Relaxed structures from a DFT study of an adlayer of CH3C on Si-terminated tetragonal MoSi2(112)

They can include metastable forms and reference structures, such as a clean host or a free molecule. Learned potentials proposed many of the starting structures, and made any amorphous part.

A slab (C2H3Mo24Si60), relaxed in rev-vdW-DF2 with the first 48 atoms held:
89
Lattice="12.8556 0 0 -3.222 9.6417 0 0 0 25" pbc="T T F"
Si 3.178 3.18 6
Si 9.606 3.18 6
Si -0.039 6.394 6
Si 6.389 6.394 6
Si 3.172 9.608 6
Si 9.6 9.608 6
Si 5.609 2.397 6.673
Si 12.036 2.397 6.673
Si 2.392 5.611 6.673
Si 8.82 5.611 6.673
Si -0.825 8.825 6.673
Si 5.603 8.825 6.673
Mo 1.581 1.583 7.321
Mo 8.009 1.583 7.321
Mo 4.793 4.797 7.321
Mo 11.22 4.797 7.321
Mo 1.576 8.011 7.321
Mo 8.004 8.011 7.321
Si 3.982 0.769 7.968
Si 10.41 0.769 7.968
Si 0.765 3.983 7.968
Si 7.193 3.983 7.968
Si 3.977 7.197 7.968
Si 10.404 7.197 7.968
Si 3.196 3.199 8.641
Si 9.624 3.199 8.641
Si -0.02 6.413 8.641
Si 6.407 6.413 8.641
Si 3.191 9.627 8.641
Si 9.619 9.627 8.641
Mo 5.597 2.385 9.289
Mo 12.024 2.385 9.289
Mo 2.38 5.599 9.289
Mo 8.808 5.599 9.289
Mo -0.836 8.813 9.289
Mo 5.591 8.813 9.289
Si 1.57 1.571 9.937
Si 7.997 1.571 9.937
Si 4.781 4.785 9.937
Si 11.209 4.785 9.937
Si 1.564 7.999 9.937
Si 7.992 7.999 9.937
Si 4 0.787 10.609
Si 10.428 0.787 10.609
Si 0.784 4.001 10.609
Si 7.212 4.001 10.609
Si 3.995 7.215 10.609
Si 10.423 7.215 10.609
Mo 3.184 3.186 11.257
Mo 9.633 3.2 11.316
Mo -0.033 6.404 11.266
Mo 6.393 6.405 11.258
Mo 3.183 9.623 11.267
Mo 9.615 9.616 11.282
Si 2.395 5.615 11.847
Si 5.607 8.82 11.841
Si 5.611 2.394 11.856
Si 12.033 2.393 11.913
Si 8.815 5.62 11.862
Si -0.819 8.815 11.852
Si 1.609 1.582 12.64
Si 7.979 1.581 12.721
Si -1.602 4.836 12.66
Si 4.763 4.796 12.726
Si 1.57 8.011 12.732
Si 7.986 8.031 12.698
Mo 4.016 0.812 13.176
Mo 10.447 0.794 13.192
Mo 0.814 4.018 13.16
Mo 7.209 4.035 13.165
Mo 4.01 7.23 13.169
Mo 10.432 7.236 13.175
Si 6.347 6.444 13.845
Si 6.363 0.013 13.87
Si 3.139 3.198 13.857
Si 9.477 3.283 13.858
Si -0.045 6.405 13.865
Si 9.608 9.622 13.893
Si 2.369 5.719 14.329
Si -0.795 8.89 14.334
Si 5.502 8.982 14.309
Si -0.576 2.332 14.429
Si 5.502 2.619 14.354
Si 8.649 5.89 14.355
C 10.51 2.283 14.988
C 10.06 1.985 16.407
H 8.983 1.757 16.455
H 10.603 1.119 16.819
H 10.251 2.846 17.07

A slab (C6H9Mo24Si60), relaxed in rev-vdW-DF2 with the first 48 atoms held:
99
Lattice="12.8556 0 0 -3.222 9.6417 0 0 0 25" pbc="T T F"
Si 3.178 3.18 6
Si 9.606 3.18 6
Si -0.039 6.394 6
Si 6.389 6.394 6
Si 3.172 9.608 6
Si 9.6 9.608 6
Si 5.609 2.397 6.673
Si 12.036 2.397 6.673
Si 2.392 5.611 6.673
Si 8.82 5.611 6.673
Si -0.825 8.825 6.673
Si 5.603 8.825 6.673
Mo 1.581 1.583 7.321
Mo 8.009 1.583 7.321
Mo 4.793 4.797 7.321
Mo 11.22 4.797 7.321
Mo 1.576 8.011 7.321
Mo 8.004 8.011 7.321
Si 3.982 0.769 7.968
Si 10.41 0.769 7.968
Si 0.765 3.983 7.968
Si 7.193 3.983 7.968
Si 3.977 7.197 7.968
Si 10.404 7.197 7.968
Si 3.196 3.199 8.641
Si 9.624 3.199 8.641
Si -0.02 6.413 8.641
Si 6.407 6.413 8.641
Si 3.191 9.627 8.641
Si 9.619 9.627 8.641
Mo 5.597 2.385 9.289
Mo 12.024 2.385 9.289
Mo 2.38 5.599 9.289
Mo 8.808 5.599 9.289
Mo -0.836 8.813 9.289
Mo 5.591 8.813 9.289
Si 1.57 1.571 9.937
Si 7.997 1.571 9.937
Si 4.781 4.785 9.937
Si 11.209 4.785 9.937
Si 1.564 7.999 9.937
Si 7.992 7.999 9.937
Si 4 0.787 10.609
Si 10.428 0.787 10.609
Si 0.784 4.001 10.609
Si 7.212 4.001 10.609
Si 3.995 7.215 10.609
Si 10.423 7.215 10.609
Mo 3.186 3.188 11.271
Mo 9.628 3.2 11.325
Mo -0.016 6.414 11.325
Mo 6.397 6.402 11.27
Mo 3.195 9.628 11.325
Mo 9.609 9.616 11.27
Si 5.604 2.395 11.867
Si 12.031 2.39 11.909
Si 2.387 5.604 11.91
Si 8.815 5.609 11.867
Si -0.829 8.823 11.867
Si 5.598 8.819 11.91
Si 1.581 1.609 12.6
Si 4.792 4.822 12.6
Si 8.004 8.036 12.6
Si 8.019 1.597 12.661
Si 11.231 4.811 12.658
Si 1.587 8.025 12.661
Mo 3.987 0.821 13.181
Mo 10.447 0.781 13.178
Mo 0.802 3.995 13.178
Mo 7.198 4.036 13.181
Mo 4.014 7.209 13.179
Mo 10.409 7.248 13.18
Si 6.252 0.047 13.877
Si 3.136 3.199 13.889
Si 9.465 3.259 13.877
Si 6.348 6.414 13.888
Si -0.182 6.473 13.878
Si 9.559 9.625 13.888
Si -0.632 2.333 14.426
Si 5.458 2.652 14.366
Si 2.577 5.549 14.428
Si 8.669 5.864 14.366
Si 5.789 8.762 14.428
Si -0.977 9.079 14.364
C 10.471 2.236 15.013
C 0.823 5.447 15.013
C 4.035 8.664 15.013
C 10.007 1.919 16.421
H -0.719 4.879 16.447
C 0.356 5.126 16.42
H 2.497 8.087 16.448
C 3.568 8.345 16.421
H 8.935 1.661 16.451
H 10.566 1.063 16.835
H 0.908 4.263 16.827
H 4.129 7.49 16.834
H 10.161 2.776 17.099
H 0.518 5.978 17.104
H 3.721 9.202 17.101

A slab (C6H9Mo24Si60), relaxed in rev-vdW-DF2 with the first 48 atoms held:
99
Lattice="12.8556 0 0 -3.222 9.6417 0 0 0 25" pbc="T T F"
Si 3.178 3.18 6
Si 9.606 3.18 6
Si -0.039 6.394 6
Si 6.389 6.394 6
Si 3.172 9.608 6
Si 9.6 9.608 6
Si 5.609 2.397 6.673
Si 12.036 2.397 6.673
Si 2.392 5.611 6.673
Si 8.82 5.611 6.673
Si -0.825 8.825 6.673
Si 5.603 8.825 6.673
Mo 1.581 1.583 7.321
Mo 8.009 1.583 7.321
Mo 4.793 4.797 7.321
Mo 11.22 4.797 7.321
Mo 1.576 8.011 7.321
Mo 8.004 8.011 7.321
Si 3.982 0.769 7.968
Si 10.41 0.769 7.968
Si 0.765 3.983 7.968
Si 7.193 3.983 7.968
Si 3.977 7.197 7.968
Si 10.404 7.197 7.968
Si 3.196 3.199 8.641
Si 9.624 3.199 8.641
Si -0.02 6.413 8.641
Si 6.407 6.413 8.641
Si 3.191 9.627 8.641
Si 9.619 9.627 8.641
Mo 5.597 2.385 9.289
Mo 12.024 2.385 9.289
Mo 2.38 5.599 9.289
Mo 8.808 5.599 9.289
Mo -0.836 8.813 9.289
Mo 5.591 8.813 9.289
Si 1.57 1.571 9.937
Si 7.997 1.571 9.937
Si 4.781 4.785 9.937
Si 11.209 4.785 9.937
Si 1.564 7.999 9.937
Si 7.992 7.999 9.937
Si 4 0.787 10.609
Si 10.428 0.787 10.609
Si 0.784 4.001 10.609
Si 7.212 4.001 10.609
Si 3.995 7.215 10.609
Si 10.423 7.215 10.609
Mo 3.186 3.188 11.271
Mo 9.628 3.201 11.325
Mo -0.016 6.414 11.325
Mo 6.397 6.402 11.271
Mo 3.195 9.628 11.325
Mo 9.609 9.615 11.271
Si 5.604 2.395 11.867
Si 12.031 2.39 11.909
Si 2.387 5.604 11.909
Si 8.815 5.609 11.867
Si -0.829 8.823 11.867
Si 5.598 8.818 11.909
Si 1.581 1.609 12.6
Si 4.792 4.822 12.599
Si 8.003 8.036 12.6
Si 8.021 1.598 12.658
Si 11.232 4.812 12.658
Si 1.587 8.025 12.658
Mo 3.987 0.821 13.181
Mo 10.447 0.781 13.178
Mo 0.802 3.995 13.178
Mo 7.198 4.035 13.181
Mo 4.013 7.209 13.178
Mo 10.409 7.249 13.181
Si 6.252 0.044 13.878
Si 3.135 3.199 13.89
Si 9.463 3.258 13.877
Si 6.346 6.412 13.89
Si -0.181 6.472 13.877
Si 9.557 9.626 13.89
Si -0.633 2.334 14.427
Si 5.456 2.651 14.365
Si 2.578 5.548 14.426
Si 8.667 5.865 14.364
Si 5.789 8.762 14.426
Si -0.977 9.079 14.365
C 10.47 2.234 15.012
C 0.825 5.448 15.012
C 4.036 8.662 15.012
H 8.924 1.657 16.436
C 9.997 1.912 16.417
H -0.719 4.871 16.437
C 0.354 5.127 16.417
H 2.491 8.084 16.435
C 3.563 8.338 16.416
H 10.551 1.052 16.83
H 0.909 4.268 16.83
H 4.117 7.478 16.829
H 10.148 2.766 17.1
H 0.505 5.981 17.099
H 3.715 9.192 17.1

A slab (C6H9Mo24Si60), relaxed in rev-vdW-DF2 with the first 48 atoms held:
99
Lattice="12.8556 0 0 -3.222 9.6417 0 0 0 25" pbc="T T F"
Si 3.178 3.18 6
Si 9.606 3.18 6
Si -0.039 6.394 6
Si 6.389 6.394 6
Si 3.172 9.608 6
Si 9.6 9.608 6
Si 5.609 2.397 6.673
Si 12.036 2.397 6.673
Si 2.392 5.611 6.673
Si 8.82 5.611 6.673
Si -0.825 8.825 6.673
Si 5.603 8.825 6.673
Mo 1.581 1.583 7.321
Mo 8.009 1.583 7.321
Mo 4.793 4.797 7.321
Mo 11.22 4.797 7.321
Mo 1.576 8.011 7.321
Mo 8.004 8.011 7.321
Si 3.982 0.769 7.968
Si 10.41 0.769 7.968
Si 0.765 3.983 7.968
Si 7.193 3.983 7.968
Si 3.977 7.197 7.968
Si 10.404 7.197 7.968
Si 3.196 3.199 8.641
Si 9.624 3.199 8.641
Si -0.02 6.413 8.641
Si 6.407 6.413 8.641
Si 3.191 9.627 8.641
Si 9.619 9.627 8.641
Mo 5.597 2.385 9.289
Mo 12.024 2.385 9.289
Mo 2.38 5.599 9.289
Mo 8.808 5.599 9.289
Mo -0.836 8.813 9.289
Mo 5.591 8.813 9.289
Si 1.57 1.571 9.937
Si 7.997 1.571 9.937
Si 4.781 4.785 9.937
Si 11.209 4.785 9.937
Si 1.564 7.999 9.937
Si 7.992 7.999 9.937
Si 4 0.787 10.609
Si 10.428 0.787 10.609
Si 0.784 4.001 10.609
Si 7.212 4.001 10.609
Si 3.995 7.215 10.609
Si 10.423 7.215 10.609
Mo 3.196 3.192 11.278
Mo 9.633 3.198 11.307
Mo -0.02 6.407 11.319
Mo 6.397 6.417 11.302
Mo 3.179 9.623 11.281
Mo 9.608 9.612 11.275
Si 5.599 2.393 11.868
Si 12.037 2.384 11.911
Si 2.384 5.613 11.914
Si 8.82 5.616 11.866
Si -0.82 8.821 11.864
Si 5.596 8.823 11.915
Si 1.602 1.606 12.612
Si 7.998 1.597 12.629
Si 4.799 4.794 12.634
Si 11.238 4.798 12.657
Si 1.619 8.036 12.672
Si 7.998 8.052 12.657
Mo 4.006 0.806 13.186
Mo 10.435 0.796 13.18
Mo 0.804 3.987 13.171
Mo 7.216 4.01 13.172
Mo 4 7.224 13.17
Mo 10.417 7.238 13.169
Si 3.172 3.18 13.9
Si 9.507 3.253 13.864
Si 6.462 6.324 13.862
Si -0.147 6.485 13.869
Si 3.168 9.613 13.895
Si 9.572 9.626 13.882
Si -0.623 2.319 14.428
Si 5.625 2.44 14.372
Si 2.598 5.505 14.416
Si 8.846 5.684 14.38
Si -0.954 9.035 14.357
Si 5.484 9.035 14.429
C 10.485 2.218 15.02
C 0.841 5.432 15.002
C 5.395 7.283 15.014
C 10.02 1.952 16.437
H -0.709 4.865 16.425
C 0.364 5.12 16.407
C 5.137 6.804 16.428
H 8.937 1.744 16.483
H 4.924 5.722 16.463
H 0.917 4.263 16.827
H 10.544 1.081 16.866
H 4.271 7.328 16.867
H 10.218 2.816 17.095
H 0.514 5.978 17.085
H 6.006 6.992 17.083

A slab (C6H9Mo24Si60), relaxed in rev-vdW-DF2 with the first 48 atoms held:
99
Lattice="12.8556 0 0 -3.222 9.6417 0 0 0 25" pbc="T T F"
Si 3.178 3.18 6
Si 9.606 3.18 6
Si -0.039 6.394 6
Si 6.389 6.394 6
Si 3.172 9.608 6
Si 9.6 9.608 6
Si 5.609 2.397 6.673
Si 12.036 2.397 6.673
Si 2.392 5.611 6.673
Si 8.82 5.611 6.673
Si -0.825 8.825 6.673
Si 5.603 8.825 6.673
Mo 1.581 1.583 7.321
Mo 8.009 1.583 7.321
Mo 4.793 4.797 7.321
Mo 11.22 4.797 7.321
Mo 1.576 8.011 7.321
Mo 8.004 8.011 7.321
Si 3.982 0.769 7.968
Si 10.41 0.769 7.968
Si 0.765 3.983 7.968
Si 7.193 3.983 7.968
Si 3.977 7.197 7.968
Si 10.404 7.197 7.968
Si 3.196 3.199 8.641
Si 9.624 3.199 8.641
Si -0.02 6.413 8.641
Si 6.407 6.413 8.641
Si 3.191 9.627 8.641
Si 9.619 9.627 8.641
Mo 5.597 2.385 9.289
Mo 12.024 2.385 9.289
Mo 2.38 5.599 9.289
Mo 8.808 5.599 9.289
Mo -0.836 8.813 9.289
Mo 5.591 8.813 9.289
Si 1.57 1.571 9.937
Si 7.997 1.571 9.937
Si 4.781 4.785 9.937
Si 11.209 4.785 9.937
Si 1.564 7.999 9.937
Si 7.992 7.999 9.937
Si 4 0.787 10.609
Si 10.428 0.787 10.609
Si 0.784 4.001 10.609
Si 7.212 4.001 10.609
Si 3.995 7.215 10.609
Si 10.423 7.215 10.609
Mo 3.199 3.184 11.313
Mo 9.636 3.202 11.316
Mo -0.021 6.411 11.312
Mo 6.39 6.401 11.259
Mo 3.191 9.622 11.283
Mo 9.611 9.623 11.279
Si -0.823 8.815 11.841
Si 5.6 2.381 11.923
Si 12.034 2.386 11.919
Si 2.387 5.618 11.913
Si 8.812 5.617 11.858
Si 5.603 8.824 11.854
Si 1.598 1.604 12.621
Si 8.029 1.578 12.624
Si 4.817 4.815 12.634
Si 11.222 4.808 12.644
Si 1.603 8.053 12.644
Si 7.979 8.03 12.659
Mo 4.014 0.758 13.198
Mo 10.434 0.792 13.198
Mo 0.797 4.004 13.18
Mo 7.206 4.022 13.162
Mo 4.012 7.243 13.151
Mo 10.395 7.244 13.172
Si -0.213 6.476 13.844
Si 3.121 3.306 13.914
Si 9.458 3.254 13.871
Si 6.36 6.405 13.855
Si 3.185 9.6 13.9
Si 9.544 9.627 13.91
Si 5.657 8.786 14.342
Si -0.999 9.045 14.299
Si 2.56 5.625 14.43
Si 8.664 5.819 14.353
Si -0.607 2.349 14.457
Si 5.865 2.283 14.475
C 4.096 2.19 15.003
C 10.489 2.27 15.015
C 0.806 5.524 15.002
H 2.535 1.652 16.429
H 8.943 1.692 16.442
C 3.618 1.863 16.406
C 10.017 1.939 16.418
C 0.357 5.223 16.419
H -0.71 4.95 16.458
H 4.136 0.975 16.806
H 10.565 1.072 16.823
H 0.934 4.385 16.844
H 3.809 2.702 17.099
H 10.184 2.789 17.104
H 0.504 6.095 17.079

A slab (C10H15Mo24Si60), relaxed in rev-vdW-DF2 with the first 48 atoms held:
109
Lattice="12.8556 0 0 -3.222 9.6417 0 0 0 25" pbc="T T F"
Si 3.178 3.18 6
Si 9.606 3.18 6
Si -0.039 6.394 6
Si 6.389 6.394 6
Si 3.172 9.608 6
Si 9.6 9.608 6
Si 5.609 2.397 6.673
Si 12.036 2.397 6.673
Si 2.392 5.611 6.673
Si 8.82 5.611 6.673
Si -0.825 8.825 6.673
Si 5.603 8.825 6.673
Mo 1.581 1.583 7.321
Mo 8.009 1.583 7.321
Mo 4.793 4.797 7.321
Mo 11.22 4.797 7.321
Mo 1.576 8.011 7.321
Mo 8.004 8.011 7.321
Si 3.982 0.769 7.968
Si 10.41 0.769 7.968
Si 0.765 3.983 7.968
Si 7.193 3.983 7.968
Si 3.977 7.197 7.968
Si 10.404 7.197 7.968
Si 3.196 3.199 8.641
Si 9.624 3.199 8.641
Si -0.02 6.413 8.641
Si 6.407 6.413 8.641
Si 3.191 9.627 8.641
Si 9.619 9.627 8.641
Mo 5.597 2.385 9.289
Mo 12.024 2.385 9.289
Mo 2.38 5.599 9.289
Mo 8.808 5.599 9.289
Mo -0.836 8.813 9.289
Mo 5.591 8.813 9.289
Si 1.57 1.571 9.937
Si 7.997 1.571 9.937
Si 4.781 4.785 9.937
Si 11.209 4.785 9.937
Si 1.564 7.999 9.937
Si 7.992 7.999 9.937
Si 4 0.787 10.609
Si 10.428 0.787 10.609
Si 0.784 4.001 10.609
Si 7.212 4.001 10.609
Si 3.995 7.215 10.609
Si 10.423 7.215 10.609
Mo 3.206 3.198 11.306
Mo 9.63 3.194 11.31
Mo -0.015 6.42 11.312
Mo 6.403 6.399 11.298
Mo 3.192 9.616 11.311
Mo 9.618 9.629 11.273
Si 5.611 2.384 11.9
Si 12.031 2.387 11.926
Si 2.388 5.608 11.894
Si 8.808 5.614 11.923
Si -0.82 8.832 11.855
Si 5.6 8.82 11.907
Si 1.576 1.602 12.603
Si 8.061 1.605 12.622
Si 4.827 4.821 12.609
Si 11.227 4.803 12.623
Si 1.576 8.044 12.639
Si 8.026 8.046 12.598
Mo 10.398 7.267 13.144
Mo 3.998 0.793 13.204
Mo 10.453 0.769 13.174
Mo 0.781 4.013 13.186
Mo 7.234 3.98 13.185
Mo 4.004 7.199 13.197
Si 6.292 0.063 13.857
Si 3.03 3.255 13.851
Si 9.581 3.333 13.926
Si -0.237 6.482 13.853
Si 6.336 6.543 13.866
Si 9.562 9.609 13.92
Si -0.985 9.01 14.333
Si 5.758 2.426 14.431
Si 2.473 5.667 14.406
Si 5.776 8.818 14.449
Si -0.614 2.286 14.482
Si 9.009 5.599 14.491
C 10.475 2.162 15.011
C 4.042 2.324 15.039
C 7.235 5.436 14.993
C 0.763 5.539 15.037
C 4.034 8.682 15.015
H 8.884 1.595 16.386
C 9.964 1.825 16.398
C 3.57 2.034 16.449
H 5.663 4.875 16.389
C 6.736 5.138 16.392
C 0.305 5.238 16.449
H 2.465 8.151 16.43
C 3.542 8.388 16.419
H 2.487 1.826 16.483
H -0.758 4.947 16.476
H 10.486 0.944 16.812
H 7.286 4.294 16.843
H 4.091 1.159 16.872
H 0.888 4.412 16.889
H 4.079 7.53 16.857
H 10.114 2.663 17.103
H 3.768 2.892 17.117
H 6.86 6.01 17.059
H 0.426 6.119 17.105
H 3.7 9.253 17.088

A slab (C10H15Mo24Si60), relaxed in rev-vdW-DF2 with the first 48 atoms held:
109
Lattice="12.8556 0 0 -3.222 9.6417 0 0 0 25" pbc="T T F"
Si 3.178 3.18 6
Si 9.606 3.18 6
Si -0.039 6.394 6
Si 6.389 6.394 6
Si 3.172 9.608 6
Si 9.6 9.608 6
Si 5.609 2.397 6.673
Si 12.036 2.397 6.673
Si 2.392 5.611 6.673
Si 8.82 5.611 6.673
Si -0.825 8.825 6.673
Si 5.603 8.825 6.673
Mo 1.581 1.583 7.321
Mo 8.009 1.583 7.321
Mo 4.793 4.797 7.321
Mo 11.22 4.797 7.321
Mo 1.576 8.011 7.321
Mo 8.004 8.011 7.321
Si 3.982 0.769 7.968
Si 10.41 0.769 7.968
Si 0.765 3.983 7.968
Si 7.193 3.983 7.968
Si 3.977 7.197 7.968
Si 10.404 7.197 7.968
Si 3.196 3.199 8.641
Si 9.624 3.199 8.641
Si -0.02 6.413 8.641
Si 6.407 6.413 8.641
Si 3.191 9.627 8.641
Si 9.619 9.627 8.641
Mo 5.597 2.385 9.289
Mo 12.024 2.385 9.289
Mo 2.38 5.599 9.289
Mo 8.808 5.599 9.289
Mo -0.836 8.813 9.289
Mo 5.591 8.813 9.289
Si 1.57 1.571 9.937
Si 7.997 1.571 9.937
Si 4.781 4.785 9.937
Si 11.209 4.785 9.937
Si 1.564 7.999 9.937
Si 7.992 7.999 9.937
Si 4 0.787 10.609
Si 10.428 0.787 10.609
Si 0.784 4.001 10.609
Si 7.212 4.001 10.609
Si 3.995 7.215 10.609
Si 10.423 7.215 10.609
Mo 3.195 3.211 11.3
Mo 9.634 3.192 11.308
Mo -0.038 6.424 11.312
Mo 6.402 6.415 11.297
Mo 3.192 9.621 11.306
Mo 9.614 9.626 11.277
Si 5.607 2.385 11.917
Si 12.035 2.396 11.911
Si 2.375 5.616 11.905
Si 8.828 5.616 11.862
Si -0.843 8.822 11.915
Si 5.621 8.809 11.916
Si 1.615 1.608 12.572
Si 8.024 1.591 12.624
Si 4.796 4.808 12.609
Si 1.593 8.047 12.623
Si 8.036 8.047 12.626
Si 11.246 4.795 12.66
Mo 3.977 0.798 13.169
Mo 10.471 0.778 13.167
Mo 0.782 4.018 13.186
Mo 7.23 3.992 13.153
Mo 3.999 7.207 13.183
Mo 10.395 7.237 13.201
Si 6.478 6.268 13.824
Si 3.276 3.066 13.904
Si 9.5 3.223 13.88
Si 0.02 6.31 13.889
Si 3.347 9.536 13.902
Si 9.594 9.62 13.912
Si -0.63 2.315 14.425
Si 8.873 5.592 14.364
Si 2.388 5.744 14.425
Si 5.613 8.981 14.449
Si -0.929 9.07 14.446
Si 5.591 2.537 14.475
C 5.415 0.772 14.995
C 10.485 2.198 15.028
C 2.238 4.032 15.045
C 5.489 7.227 15.006
C -1.014 7.321 15.017
C 5.082 0.281 16.389
C 10.03 1.9 16.443
H 4.921 5.671 16.419
H -1.545 5.758 16.442
C 5.197 6.738 16.41
C -1.344 6.842 16.418
H 1.557 8.861 16.377
H 8.954 1.661 16.488
H 1.702 2.503 16.502
C 1.934 3.581 16.458
H 4.251 0.859 16.831
H -2.24 7.353 16.809
H 10.581 1.041 16.863
H 1.07 4.125 16.877
H 4.366 7.305 16.863
H 5.947 0.368 17.072
H 10.206 2.763 17.109
H 2.795 3.761 17.126
H 6.077 6.859 17.066
H -0.514 7.046 17.118

A slab (C10H15Mo24Si60), relaxed in rev-vdW-DF2 with the first 48 atoms held:
109
Lattice="12.8556 0 0 -3.222 9.6417 0 0 0 25" pbc="T T F"
Si 3.178 3.18 6
Si 9.606 3.18 6
Si -0.039 6.394 6
Si 6.389 6.394 6
Si 3.172 9.608 6
Si 9.6 9.608 6
Si 5.609 2.397 6.673
Si 12.036 2.397 6.673
Si 2.392 5.611 6.673
Si 8.82 5.611 6.673
Si -0.825 8.825 6.673
Si 5.603 8.825 6.673
Mo 1.581 1.583 7.321
Mo 8.009 1.583 7.321
Mo 4.793 4.797 7.321
Mo 11.22 4.797 7.321
Mo 1.576 8.011 7.321
Mo 8.004 8.011 7.321
Si 3.982 0.769 7.968
Si 10.41 0.769 7.968
Si 0.765 3.983 7.968
Si 7.193 3.983 7.968
Si 3.977 7.197 7.968
Si 10.404 7.197 7.968
Si 3.196 3.199 8.641
Si 9.624 3.199 8.641
Si -0.02 6.413 8.641
Si 6.407 6.413 8.641
Si 3.191 9.627 8.641
Si 9.619 9.627 8.641
Mo 5.597 2.385 9.289
Mo 12.024 2.385 9.289
Mo 2.38 5.599 9.289
Mo 8.808 5.599 9.289
Mo -0.836 8.813 9.289
Mo 5.591 8.813 9.289
Si 1.57 1.571 9.937
Si 7.997 1.571 9.937
Si 4.781 4.785 9.937
Si 11.209 4.785 9.937
Si 1.564 7.999 9.937
Si 7.992 7.999 9.937
Si 4 0.787 10.609
Si 10.428 0.787 10.609
Si 0.784 4.001 10.609
Si 7.212 4.001 10.609
Si 3.995 7.215 10.609
Si 10.423 7.215 10.609
Mo 3.203 3.187 11.312
Mo 9.626 3.201 11.277
Mo -0.008 6.416 11.3
Mo 6.408 6.406 11.307
Mo 3.184 9.61 11.308
Mo 9.61 9.638 11.309
Si -0.817 8.829 11.846
Si 5.61 2.386 11.9
Si 12.03 2.397 11.917
Si 2.404 5.602 11.889
Si 8.804 5.604 11.92
Si 5.591 8.831 11.922
Si 1.554 1.61 12.649
Si 8.059 1.607 12.602
Si 4.852 4.815 12.618
Si 11.223 4.809 12.566
Si 1.594 8.034 12.644
Si 8.014 8.021 12.634
Mo 3.994 0.782 13.206
Mo 10.412 0.836 13.168
Mo 0.784 4.028 13.181
Mo 7.251 3.966 13.176
Mo 4.019 7.184 13.194
Mo 10.415 7.219 13.159
Si 3.033 3.252 13.849
Si -0.206 6.452 13.838
Si 6.322 0.105 13.873
Si 9.626 3.183 13.929
Si 6.374 6.561 13.923
Si 9.628 9.498 13.89
Si -0.854 8.889 14.324
Si 5.783 2.407 14.44
Si 11.945 2.596 14.435
Si 2.489 5.66 14.4
Si 9.027 5.498 14.475
Si 5.78 8.814 14.462
C 11.831 0.849 15.032
C 4.049 2.304 15.02
C 7.253 5.373 14.995
C 0.788 5.539 15.048
C 4.02 8.65 14.998
C 11.525 0.403 16.447
C 3.581 1.994 16.428
H 5.672 4.804 16.378
C 6.751 5.041 16.386
H 2.462 8.081 16.41
C 3.535 8.343 16.4
H 2.5 1.774 16.458
H -0.745 5.057 16.517
C 0.334 5.276 16.466
H 8.056 8.97 16.496
H 4.111 1.12 16.842
H 7.28 4.167 16.807
H 4.091 7.496 16.839
H 10.668 0.96 16.862
H 0.871 4.417 16.903
H 12.387 0.574 17.116
H 3.77 2.846 17.105
H 6.896 5.886 17.085
H 0.527 6.15 17.113
H 3.669 9.21 17.072

A slab (C10H15Mo24Si60), relaxed in rev-vdW-DF2 with the first 48 atoms held:
109
Lattice="12.8556 0 0 -3.222 9.6417 0 0 0 25" pbc="T T F"
Si 3.178 3.18 6
Si 9.606 3.18 6
Si -0.039 6.394 6
Si 6.389 6.394 6
Si 3.172 9.608 6
Si 9.6 9.608 6
Si 5.609 2.397 6.673
Si 12.036 2.397 6.673
Si 2.392 5.611 6.673
Si 8.82 5.611 6.673
Si -0.825 8.825 6.673
Si 5.603 8.825 6.673
Mo 1.581 1.583 7.321
Mo 8.009 1.583 7.321
Mo 4.793 4.797 7.321
Mo 11.22 4.797 7.321
Mo 1.576 8.011 7.321
Mo 8.004 8.011 7.321
Si 3.982 0.769 7.968
Si 10.41 0.769 7.968
Si 0.765 3.983 7.968
Si 7.193 3.983 7.968
Si 3.977 7.197 7.968
Si 10.404 7.197 7.968
Si 3.196 3.199 8.641
Si 9.624 3.199 8.641
Si -0.02 6.413 8.641
Si 6.407 6.413 8.641
Si 3.191 9.627 8.641
Si 9.619 9.627 8.641
Mo 5.597 2.385 9.289
Mo 12.024 2.385 9.289
Mo 2.38 5.599 9.289
Mo 8.808 5.599 9.289
Mo -0.836 8.813 9.289
Mo 5.591 8.813 9.289
Si 1.57 1.571 9.937
Si 7.997 1.571 9.937
Si 4.781 4.785 9.937
Si 11.209 4.785 9.937
Si 1.564 7.999 9.937
Si 7.992 7.999 9.937
Si 4 0.787 10.609
Si 10.428 0.787 10.609
Si 0.784 4.001 10.609
Si 7.212 4.001 10.609
Si 3.995 7.215 10.609
Si 10.423 7.215 10.609
Mo 3.182 3.204 11.31
Mo 9.627 3.189 11.301
Mo -0.025 6.416 11.278
Mo 6.405 6.417 11.299
Mo 3.194 9.633 11.299
Mo 9.622 9.617 11.316
Si 5.596 2.394 11.911
Si 12.033 2.403 11.907
Si 2.374 5.614 11.914
Si 8.836 5.611 11.863
Si -0.836 8.814 11.918
Si 5.616 8.811 11.91
Si 1.624 1.583 12.64
Si 8.013 1.604 12.607
Si -1.602 4.825 12.63
Si 4.784 4.821 12.613
Si 1.616 8.029 12.574
Si 8.021 8.039 12.664
Mo 7.204 4.005 13.142
Mo 4.005 0.786 13.182
Mo 10.437 0.796 13.187
Mo 0.769 4.041 13.179
Mo 3.995 7.217 13.171
Mo 10.449 7.184 13.19
Si 12.752 0.085 13.916
Si 3.242 3.074 13.91
Si 9.456 3.269 13.852
Si 6.511 6.293 13.857
Si -0.033 6.391 13.916
Si 3.292 9.514 13.876
Si -0.682 2.411 14.423
Si 5.582 2.567 14.449
Si 8.827 5.651 14.373
Si 2.31 5.826 14.436
Si -0.61 8.714 14.445
Si 5.605 8.94 14.444
C 5.467 0.824 15.019
C 10.438 2.284 15.017
C 2.191 4.083 15.02
C 5.44 7.195 15.011
C -2.362 8.615 15.011
C 5.196 0.355 16.434
C 9.991 1.983 16.434
C 1.87 3.635 16.433
H 4.809 5.646 16.401
C 5.119 6.705 16.407
H 8.939 8.04 16.427
C 10.018 8.268 16.409
H 8.916 1.74 16.479
H 1.639 2.555 16.476
H 1.747 8.918 16.47
H 0.997 4.177 16.834
H -2.307 7.383 16.802
H 4.34 0.891 16.878
H 10.547 1.127 16.854
H 4.3 7.292 16.856
H 6.071 0.53 17.088
H 10.165 2.85 17.097
H 2.719 3.82 17.116
H 5.994 6.79 17.076
H -2.658 9.102 17.111
